Relaxed structures from a DFT study of Na on Al's site in GaAl7N8 (Cm)

They can include metastable forms and reference structures, such as a clean host or a free molecule. Learned potentials proposed many of the starting structures, and made any amorphous part.

A periodic cell (Al27Ga4N32Na, charge -2), relaxed in HSE06:
64
Lattice="-5.0094 -6.2314 -5.3961 5.0094 -6.2314 5.3961 -5.0098 -6.2314 5.3975" pbc="T T T"
Al -5.035 -7.781 -2.689
N -4.383 -9.344 -1.837
Al -2.47 -9.347 -1.825
N -4.725 -6.23 -1.79
Na -2.509 -6.23 -1.808
Al -2.47 -3.113 -1.825
Ga -10.007 -12.461 0.007
N -6.919 -12.462 0.002
Al -5.017 -12.461 0.002
N -1.943 -12.461 0.001
N -6.962 -9.31 -0.034
Ga -5.017 -9.34 -0.002
N -1.903 -9.34 -0.001
Al 0.003 -9.344 0.006
Ga -0.013 -6.23 0.008
N -1.903 -3.121 -0.001
Al 0.003 -3.117 0.005
N -1.871 -6.23 0.266
Al -7.49 -10.874 0.904
N -4.375 -10.938 0.889
Al -2.499 -10.891 0.887
N 0.617 -10.871 0.921
N -4.399 -7.76 0.937
Al -2.488 -7.782 0.938
N 0.631 -7.839 0.934
Al -2.488 -4.678 0.939
N 0.63 -4.622 0.935
N 0.615 -1.589 0.921
N -6.808 -14.241 2.564
N -6.808 -10.683 2.564
Al -5.006 -14.035 2.684
N -1.938 -14.049 2.668
Al -5.006 -10.887 2.684
N -1.938 -10.874 2.669
Al -0.025 -10.911 2.707
Al -5.016 -7.793 2.712
N -1.898 -7.815 2.748
Al -0.005 -7.796 2.701
Al -0.005 -4.664 2.702
N -1.899 -4.645 2.748
N -4.403 -15.59 3.615
Al -2.521 -15.564 3.592
N -4.369 -12.461 3.554
Al -2.422 -12.461 3.598
Al -2.521 -9.358 3.593
N -4.402 -9.333 3.616
N 0.627 -9.348 3.559
N -4.378 -6.23 3.559
Al -2.478 -6.23 3.597
N 0.583 -6.23 3.595
Al 2.488 -6.23 3.605
N -1.945 -12.461 5.444
Al -0.027 -12.462 5.401
N -1.953 -9.382 5.363
Ga -0.007 -9.352 5.394
Al -2.499 -14.018 6.324
Al -2.5 -10.904 6.325
N 0.609 -10.933 6.333
Al -2.481 -7.818 6.301
N 0.634 -7.753 6.285
Al 2.51 -7.8 6.283
N -1.901 -13.976 8.12
N -1.902 -10.946 8.121
Al -0.007 -10.899 8.109

A periodic cell (Al27Ga4N32Na, charge -1, net moment 1 μB), relaxed in HSE06:
64
Lattice="-5.0094 -6.2314 -5.3961 5.0094 -6.2314 5.3961 -5.0098 -6.2314 5.3975" pbc="T T T"
Al -5.029 -7.781 -2.696
Al -2.475 -9.358 -1.836
N -4.384 -9.343 -1.843
N -4.709 -6.231 -1.779
Na -2.494 -6.23 -1.769
Al -2.476 -3.103 -1.835
Ga -10.009 -12.462 0.002
N -6.916 -12.461 0.003
N -6.963 -9.321 -0.036
Ga -5.022 -9.349 -0.014
N -1.901 -9.345 -0.012
N -1.903 -3.115 -0.011
N -1.835 -6.232 0.354
Al -7.496 -10.882 0.911
N -4.378 -10.936 0.885
Al -2.501 -10.902 0.884
N 0.614 -10.875 0.918
N -4.409 -7.756 0.922
N 0.618 -7.836 0.928
N 0.619 -4.624 0.928
N 0.615 -1.586 0.917
Al -2.532 -7.872 0.964
Al -2.53 -4.59 0.963
N -6.815 -14.228 2.58
N -6.815 -10.695 2.58
Al -5.006 -14.05 2.672
N -1.933 -14.045 2.669
Al -5.006 -10.875 2.673
N -1.934 -10.878 2.667
Al -0.02 -10.912 2.701
Al -5.02 -7.786 2.709
N -1.893 -7.798 2.727
Al 0.008 -7.796 2.707
N -1.893 -4.663 2.727
Al 0.007 -4.664 2.706
N -4.391 -12.463 3.542
N -4.4 -15.598 3.605
Al -2.52 -15.563 3.59
Al -2.434 -12.461 3.586
Al -2.522 -9.36 3.588
N -4.402 -9.325 3.606
N 0.624 -9.35 3.553
N -4.379 -6.23 3.556
Al -2.487 -6.231 3.609
N 0.585 -6.23 3.591
Al 2.49 -6.23 3.597
Al -5 -15.586 5.394
Ga -4.915 -12.461 5.389
N -1.967 -12.462 5.434
Al -0.061 -12.461 5.4
N -1.956 -9.371 5.358
Al -5.002 -9.338 5.394
Ga -0.015 -9.344 5.382
Al -0.004 -6.232 5.396
N 3.066 -6.229 5.389
Al -2.501 -14.029 6.316
Al -2.5 -10.894 6.315
N 0.603 -10.935 6.318
Al -2.485 -7.809 6.306
N 0.633 -7.758 6.281
Al 2.51 -7.787 6.282
N -1.903 -13.977 8.105
N -1.903 -10.946 8.104
Al -0.011 -10.905 8.105

A periodic cell (Al27Ga4N32Na, net moment 2 μB), relaxed in HSE06:
64
Lattice="-5.0094 -6.2314 -5.3961 5.0094 -6.2314 5.3961 -5.0098 -6.2314 5.3975" pbc="T T T"
Al -5.038 -7.778 -2.688
Al -2.502 -9.375 -1.798
N -4.391 -9.342 -1.839
N -4.68 -6.229 -1.782
Na -2.474 -6.228 -1.78
N -6.963 -9.323 -0.021
Ga -5.021 -9.346 -0.009
N -1.904 -9.343 -0.003
N -1.903 -3.118 -0.002
N -1.834 -6.23 0.341
Al -7.521 -10.889 0.864
N -4.379 -10.934 0.889
Al -2.5 -10.908 0.887
N 0.606 -10.874 0.923
N -4.408 -7.761 0.926
N 0.62 -7.834 0.931
N 0.62 -4.627 0.931
N 0.606 -1.586 0.922
Al -2.532 -7.861 0.966
Al -2.533 -4.599 0.968
N -6.798 -14.247 2.563
N -6.797 -10.67 2.56
Al -4.951 -14.045 2.678
N -1.94 -14.046 2.676
Al -4.946 -10.88 2.678
N -1.942 -10.878 2.675
Al -0.031 -10.913 2.708
Al -5.012 -7.783 2.71
N -1.895 -7.8 2.73
Al 0.003 -7.793 2.705
N -1.894 -4.661 2.73
Al 0.004 -4.668 2.705
N -4.402 -15.596 3.609
Al -2.517 -15.57 3.597
N -4.397 -12.462 3.555
Al -2.436 -12.462 3.594
Al -2.517 -9.354 3.596
N 0.617 -9.35 3.558
N -4.404 -9.327 3.608
Al 2.504 -9.313 3.603
N -4.38 -6.23 3.56
Al -2.489 -6.23 3.599
N 0.587 -6.231 3.592
Al 2.487 -6.231 3.602
Al -5.003 -15.579 5.4
Ga -4.915 -12.462 5.406
N -1.956 -12.461 5.432
Al -0.044 -12.461 5.399
N -1.955 -9.369 5.373
Al -5.002 -9.345 5.4
Ga -0.013 -9.345 5.388
Ga -5.006 -6.231 5.397
N -1.908 -6.231 5.398
Al 0.001 -6.231 5.393
N 3.067 -6.231 5.389
Al -2.502 -14.021 6.315
Al -2.502 -10.901 6.316
N 0.6 -10.93 6.322
Al -2.51 -7.805 6.266
N 0.631 -7.757 6.286
Al 2.509 -7.784 6.285
N -1.899 -13.995 8.106
N -1.9 -10.931 8.107
Al -0.003 -10.907 8.106

A periodic cell (Al27Ga4N32Na, charge +2), relaxed in HSE06:
64
Lattice="-5.0094 -6.2314 -5.3961 5.0094 -6.2314 5.3961 -5.0098 -6.2314 5.3975" pbc="T T T"
Al -5.121 -7.815 -2.698
Na -2.859 -6.086 -2.105
Al -2.481 -3.086 -1.867
N -4.376 -9.319 -1.848
N -4.953 -6.235 -1.79
Al -2.531 -9.465 -1.624
N -1.537 -7.095 -0.58
Ga -0.033 -12.422 0.004
Al 0.007 -9.399 0.04
N -6.958 -9.297 -0.032
Ga -5.031 -9.341 0.003
N -1.924 -3.098 -0.034
Al -0.03 -3.118 -0.024
N -1.899 -9.539 0.103
N -4.413 -10.938 0.881
N 0.649 -10.895 0.95
Al -7.473 -10.842 0.903
Al -2.528 -8.01 0.929
N 0.602 -7.839 0.915
N -4.372 -7.741 0.911
N 0.559 -4.632 0.909
N 0.598 -1.581 0.94
Al -2.555 -11.004 0.951
Al -2.628 -4.339 1.067
N -2.002 -14.098 2.636
N -6.78 -10.681 2.574
Al -4.972 -10.854 2.684
Al -0.08 -10.858 2.687
N -1.938 -10.832 2.677
Al -5.024 -7.763 2.705
N -1.904 -7.761 2.669
Al 0.003 -7.772 2.691
N -1.896 -4.652 2.692
Al 0.009 -4.666 2.697
Al -4.707 -13.941 2.77
N -4.175 -12.363 3.515
Al -2.533 -9.344 3.549
Al -2.516 -6.201 3.53
N -4.42 -15.594 3.618
Al -2.527 -15.574 3.631
Al -2.234 -12.432 3.607
N -4.399 -9.281 3.617
N 0.616 -9.332 3.551
N -4.399 -6.205 3.564
N 0.578 -6.215 3.589
Al 2.48 -6.216 3.586
N -6.497 -13.966 3.722
Ga -4.739 -12.461 5.306
Al -0.089 -12.47 5.429
N -1.965 -9.346 5.381
Ga -0.025 -9.331 5.359
N 3.044 -6.258 5.381
N -1.921 -6.201 5.355
Al -0.015 -6.218 5.386
N -1.977 -12.436 5.503
Al -2.659 -7.762 5.886
Al -2.508 -14.019 6.334
Al -2.542 -10.874 6.331
N 0.608 -10.934 6.312
N 0.55 -7.758 6.324
Al 2.463 -7.767 6.253
N -1.903 -13.954 8.103
N -1.921 -10.85 8.108
Al -0.035 -10.894 8.116

A periodic cell (Al27Ga4N32Na, charge +1, net moment 3 μB), relaxed in HSE06:
64
Lattice="-5.0094 -6.2314 -5.3961 5.0094 -6.2314 5.3961 -5.0098 -6.2314 5.3975" pbc="T T T"
Al -5.04 -7.817 -2.714
Al -2.514 -9.408 -1.778
N -4.392 -9.344 -1.837
N -4.666 -6.23 -1.793
Na -2.432 -6.23 -1.784
N -6.916 -12.461 0.007
N -6.962 -9.324 -0.015
Ga -5.02 -9.343 -0.005
N -1.905 -9.342 0.002
N -1.905 -3.118 0.002
N -1.849 -6.23 0.33
Al -7.537 -10.889 0.836
N -4.382 -10.932 0.897
Al -2.498 -10.91 0.889
N 0.602 -10.873 0.917
N -4.406 -7.762 0.929
N 0.623 -7.832 0.931
N 0.623 -4.628 0.931
N 0.602 -1.587 0.916
Al -2.53 -7.857 0.97
Al -2.53 -4.603 0.97
N -6.809 -14.272 2.551
N -6.809 -10.651 2.551
Al -4.93 -14.044 2.681
N -1.931 -14.033 2.686
Al -4.93 -10.879 2.681
N -1.931 -10.889 2.686
Al -0.031 -10.874 2.682
Al -5.007 -7.782 2.716
N -1.894 -7.802 2.732
Al 0.002 -7.787 2.705
N -1.894 -4.658 2.733
Al 0.002 -4.673 2.705
N -4.403 -15.588 3.606
Al -2.512 -15.571 3.6
N -4.414 -12.461 3.559
Al -2.467 -12.461 3.596
Al -2.512 -9.352 3.6
N -4.403 -9.335 3.606
N 0.617 -9.348 3.56
Al 2.495 -9.284 3.618
N -4.378 -6.23 3.564
Al -2.487 -6.23 3.596
N 0.588 -6.23 3.594
Al 2.487 -6.23 3.597
Al -5.006 -15.573 5.396
Ga -4.933 -12.462 5.418
N -1.938 -12.462 5.419
Al -0.037 -12.462 5.442
Al -5.006 -9.351 5.396
N -1.952 -9.368 5.381
Ga -0.011 -9.348 5.391
Al 0.005 -6.23 5.393
N 3.059 -6.23 5.387
Ga 5.001 -6.23 5.39
Al -2.527 -7.802 6.232
Al -2.501 -14.022 6.316
Al -2.501 -10.901 6.316
N 0.603 -10.93 6.325
N 0.628 -7.76 6.293
Al 2.512 -7.782 6.285
N -1.894 -13.995 8.104
N -1.894 -10.928 8.104
Al 0.002 -10.909 8.112

A periodic cell (Al27Ga4N32Na, charge -2), relaxed in DD-RSH-CAM:
64
Lattice="-5.0094 -6.2314 -5.3961 5.0094 -6.2314 5.3961 -5.0098 -6.2314 5.3975" pbc="T T T"
Al -5.035 -7.782 -2.69
N -4.381 -9.341 -1.839
Al -2.469 -9.349 -1.826
N -4.733 -6.23 -1.79
Na -2.51 -6.23 -1.809
Al -2.469 -3.111 -1.826
Ga -10.004 -12.462 0.006
N -6.915 -12.461 0.005
Al -5.011 -12.462 0.004
N -6.961 -9.309 -0.033
Ga -5.013 -9.339 -0.004
N -1.9 -9.342 0.002
Ga -0.012 -6.23 0.011
N -1.9 -3.118 0.002
N -1.871 -6.23 0.27
Al -7.492 -10.87 0.905
N -4.377 -10.937 0.89
Al -2.503 -10.895 0.889
N 0.614 -10.871 0.922
N -4.402 -7.76 0.936
Al -2.49 -7.779 0.939
N 0.628 -7.838 0.937
Al -2.49 -4.681 0.939
N 0.628 -4.622 0.937
N 0.614 -1.589 0.921
N -6.806 -14.246 2.562
N -6.806 -10.677 2.562
N -1.938 -14.05 2.67
Al -5.005 -14.035 2.684
Al -5.005 -10.888 2.684
N -1.938 -10.873 2.67
Al -0.026 -10.91 2.706
Al -5.014 -7.788 2.711
N -1.897 -7.816 2.748
Al -0.003 -7.8 2.703
Al -0.003 -4.661 2.703
N -1.897 -4.644 2.748
N -4.404 -15.593 3.612
Al -2.522 -15.566 3.595
N -4.374 -12.462 3.555
Al -2.429 -12.461 3.596
Al -2.522 -9.357 3.595
N 0.629 -9.35 3.557
N -4.404 -9.33 3.612
N -4.375 -6.23 3.561
Al -2.477 -6.23 3.598
N 0.582 -6.23 3.594
Al 2.489 -6.23 3.603
Al -5.002 -15.574 5.404
N -1.945 -12.462 5.443
Al -0.027 -12.461 5.401
N -1.952 -9.382 5.363
Ga -0.004 -9.352 5.392
Al -5.002 -9.349 5.403
N 3.067 -6.23 5.396
Al -2.504 -14.02 6.323
Al -2.503 -10.903 6.322
N 0.608 -10.932 6.333
Al -2.483 -7.821 6.301
N 0.632 -7.755 6.287
Al 2.507 -7.797 6.285
N -1.9 -13.976 8.118
N -1.9 -10.947 8.118
Al -0.004 -10.904 8.107

A periodic cell (Al27Ga4N32Na, charge -1, net moment 1 μB), relaxed in DD-RSH-CAM:
64
Lattice="-5.0094 -6.2314 -5.3961 5.0094 -6.2314 5.3961 -5.0098 -6.2314 5.3975" pbc="T T T"
Al -5.03 -7.78 -2.692
Al -2.477 -9.356 -1.836
N -4.386 -9.346 -1.845
N -4.709 -6.23 -1.78
Na -2.492 -6.23 -1.779
Al -2.477 -3.105 -1.836
Ga -10.005 -12.462 0.005
Al -5.012 -12.461 0.001
N -6.967 -9.319 -0.035
Ga -5.024 -9.349 -0.016
N -1.904 -9.345 -0.007
N -1.903 -3.116 -0.007
N -1.829 -6.23 0.352
Al -7.497 -10.881 0.91
N -4.378 -10.935 0.887
Al -2.503 -10.908 0.883
N 0.612 -10.871 0.92
N -4.409 -7.759 0.925
N 0.622 -7.837 0.928
N 0.622 -4.624 0.928
N 0.611 -1.589 0.92
Al -2.534 -7.868 0.963
Al -2.534 -4.593 0.963
N -6.813 -14.234 2.576
N -6.813 -10.69 2.576
N -1.935 -14.052 2.665
Al -5.009 -14.044 2.673
Al -5.009 -10.879 2.673
N -1.935 -10.871 2.666
Al -0.02 -10.911 2.704
Al -5.021 -7.785 2.711
N -1.895 -7.8 2.724
Al 0.006 -7.797 2.702
N -1.895 -4.66 2.723
Al 0.006 -4.664 2.703
N -4.38 -12.461 3.54
N -4.403 -15.596 3.604
Al -2.522 -15.566 3.593
Al -2.425 -12.462 3.58
Al -2.522 -9.357 3.594
N -4.402 -9.328 3.604
N 0.623 -9.346 3.551
N -4.38 -6.231 3.556
Al -2.489 -6.23 3.605
N 0.581 -6.231 3.59
Al 2.487 -6.23 3.597
Al -5 -15.584 5.396
Ga -4.9 -12.462 5.388
N -1.964 -12.461 5.433
Al -0.056 -12.462 5.398
N -1.957 -9.373 5.362
Al -5 -9.339 5.395
Ga -0.014 -9.343 5.38
N -1.907 -6.231 5.396
N 3.067 -6.231 5.386
Al -2.499 -14.028 6.32
Al -2.499 -10.895 6.32
N 0.6 -10.933 6.321
Al -2.488 -7.812 6.307
N 0.631 -7.757 6.283
Al 2.505 -7.785 6.279
N -1.903 -13.977 8.11
N -1.903 -10.946 8.11
Al -0.011 -10.907 8.107

A periodic cell (Al27Ga4N32Na, net moment 2 μB), relaxed in DD-RSH-CAM:
64
Lattice="-5.0094 -6.2314 -5.3961 5.0094 -6.2314 5.3961 -5.0098 -6.2314 5.3975" pbc="T T T"
Al -5.019 -7.778 -2.69
Al -2.476 -9.351 -1.835
N -4.382 -9.343 -1.843
N -4.679 -6.217 -1.782
Na -2.468 -6.201 -1.777
N -6.958 -9.33 -0.013
Ga -5.008 -9.343 -0.021
N -1.906 -9.344 -0.008
N -1.906 -3.126 0.001
N -1.834 -6.229 0.349
Al -7.541 -10.897 0.821
N -4.38 -10.936 0.885
Al -2.498 -10.908 0.873
N 0.603 -10.878 0.925
N -4.409 -7.759 0.925
N 0.621 -7.841 0.934
N 0.621 -4.628 0.932
N 0.609 -1.591 0.921
Al -2.533 -7.865 0.962
Al -2.54 -4.602 0.98
N -6.78 -10.622 2.534
N -6.818 -14.21 2.583
Al -5.007 -14.055 2.675
N -1.926 -14.049 2.68
Al -4.888 -10.89 2.677
N -1.954 -10.878 2.668
Al -0.046 -10.91 2.705
Al -5.008 -7.778 2.709
N -1.898 -7.802 2.725
Al -0.003 -7.796 2.704
N -1.893 -4.662 2.735
Al 0.009 -4.663 2.707
N -4.399 -15.597 3.612
Al -2.518 -15.565 3.597
N -4.394 -12.468 3.551
Al -2.427 -12.469 3.591
Al -2.517 -9.351 3.598
N 0.613 -9.354 3.559
N -4.409 -9.33 3.603
Al 2.484 -9.274 3.627
N -4.38 -6.231 3.562
Al -2.489 -6.236 3.601
N 0.583 -6.236 3.59
Al 2.486 -6.229 3.597
Al -5.009 -15.581 5.396
Ga -4.906 -12.466 5.405
N -1.96 -12.466 5.435
Al -0.048 -12.459 5.402
N -1.961 -9.374 5.364
Al -4.997 -9.344 5.405
Ga -0.023 -9.348 5.399
Ga -5.007 -6.242 5.399
N -1.908 -6.237 5.402
Al 0.002 -6.239 5.395
N 3.062 -6.238 5.387
Al -2.505 -14.026 6.316
Al -2.5 -10.897 6.322
N 0.599 -10.934 6.327
Al -2.495 -7.82 6.308
N 0.632 -7.761 6.288
Al 2.506 -7.784 6.298
N -1.897 -14.006 8.107
N -1.901 -10.948 8.109
Al -0.011 -10.908 8.112

A periodic cell (Al27Ga4N32Na, charge +2), relaxed in DD-RSH-CAM:
64
Lattice="-5.0094 -6.2314 -5.3961 5.0094 -6.2314 5.3961 -5.0098 -6.2314 5.3975" pbc="T T T"
Al -5.119 -7.817 -2.698
Na -2.855 -6.082 -2.102
Al -2.48 -3.084 -1.87
N -4.376 -9.32 -1.844
N -4.954 -6.235 -1.791
Al -2.532 -9.465 -1.622
N -1.534 -7.106 -0.587
Al -5.024 -12.449 -0.009
Ga -0.036 -12.422 0.002
Al 0.013 -9.402 0.047
N -6.956 -9.298 -0.034
Ga -5.03 -9.342 0.006
N -1.929 -3.098 -0.034
Al -0.033 -3.119 -0.022
N -1.9 -9.541 0.104
N -4.412 -10.94 0.881
Al -7.477 -10.837 0.904
Al -2.53 -8.012 0.927
N 0.609 -7.84 0.916
N -4.372 -7.742 0.909
N 0.559 -4.631 0.908
N 0.594 -1.578 0.937
Al -2.556 -11.004 0.951
N 0.647 -10.902 0.951
Al -2.64 -4.328 1.075
N -1.999 -14.096 2.638
N -6.776 -10.676 2.57
Al -4.971 -10.856 2.68
Al -0.081 -10.857 2.687
N -1.935 -10.836 2.676
Al -5.021 -7.764 2.702
N -1.901 -7.76 2.667
Al 0.007 -7.777 2.688
N -1.895 -4.652 2.691
Al 0.009 -4.662 2.694
Al -4.707 -13.942 2.77
N -4.177 -12.365 3.514
Al -2.533 -9.348 3.545
Al -2.517 -6.2 3.527
N -4.416 -15.595 3.62
Al -2.525 -15.573 3.632
Al -2.237 -12.431 3.607
N -4.399 -9.284 3.619
N 0.616 -9.333 3.554
N -4.399 -6.209 3.563
N 0.575 -6.215 3.585
Al 2.478 -6.215 3.585
N -6.496 -13.965 3.737
Ga -4.728 -12.464 5.306
Al -0.088 -12.47 5.429
N -1.969 -9.344 5.376
Ga -0.028 -9.326 5.36
N 3.04 -6.257 5.38
N -1.923 -6.201 5.355
N -1.978 -12.435 5.504
Al -2.668 -7.762 5.878
Al -2.504 -14.023 6.336
Al -2.544 -10.87 6.333
N 0.6 -10.929 6.312
N 0.553 -7.756 6.324
Al 2.464 -7.764 6.257
N -1.9 -13.952 8.105
Al -0.032 -10.896 8.118
N -1.917 -10.848 8.11

A periodic cell (Al27Ga4N32Na, charge +1, net moment 3 μB), relaxed in DD-RSH-CAM:
64
Lattice="-5.0094 -6.2314 -5.3961 5.0094 -6.2314 5.3961 -5.0098 -6.2314 5.3975" pbc="T T T"
Al -5.04 -7.785 -2.694
Al -2.528 -9.425 -1.773
N -4.397 -9.341 -1.839
N -4.627 -6.23 -1.792
Na -2.403 -6.23 -1.793
N -6.923 -12.462 0.007
N -6.965 -9.326 -0.013
Ga -5.02 -9.34 -0.006
N -1.911 -9.336 -0.001
Al 0 -9.342 0.004
N -1.911 -3.124 -0.001
Al 0.001 -3.119 0.004
N -1.846 -6.23 0.343
Al -7.552 -10.887 0.817
N -4.378 -10.933 0.894
Al -2.496 -10.909 0.891
N 0.597 -10.872 0.921
N -4.413 -7.758 0.931
N 0.624 -7.836 0.933
N 0.624 -4.625 0.933
N 0.596 -1.588 0.921
Al -2.543 -7.862 0.979
Al -2.543 -4.598 0.979
N -6.792 -14.297 2.534
N -6.792 -10.627 2.534
Al -4.893 -14.05 2.677
N -1.939 -14.039 2.683
Al -4.893 -10.873 2.677
N -1.939 -10.884 2.683
Al -0.03 -10.907 2.702
Al -5.012 -7.78 2.715
N -1.898 -7.801 2.732
Al -0.002 -7.792 2.704
N -1.898 -4.659 2.732
Al -0.002 -4.669 2.704
N -4.403 -15.592 3.61
Al -2.511 -15.571 3.6
N -4.418 -12.462 3.553
Al -2.443 -12.461 3.599
Al -2.511 -9.352 3.6
N 0.612 -9.35 3.557
N -4.403 -9.331 3.61
Al 2.482 -9.267 3.623
N -4.383 -6.23 3.564
Al -2.495 -6.23 3.591
N 0.58 -6.23 3.593
Al 2.483 -6.23 3.596
Ga -4.905 -12.462 5.424
N -1.947 -12.461 5.428
Al -0.035 -12.462 5.405
N -1.956 -9.365 5.383
Ga -0.011 -9.352 5.391
Al 0.004 -6.23 5.394
N 3.053 -6.23 5.387
Ga 4.997 -6.23 5.394
Al -2.543 -7.805 6.213
Al -2.5 -14.022 6.319
Al -2.5 -10.901 6.319
N 0.597 -10.934 6.327
N 0.632 -7.758 6.289
Al 2.513 -7.783 6.287
N -1.899 -13.996 8.11
N -1.899 -10.927 8.109
Al -0.002 -10.912 8.111
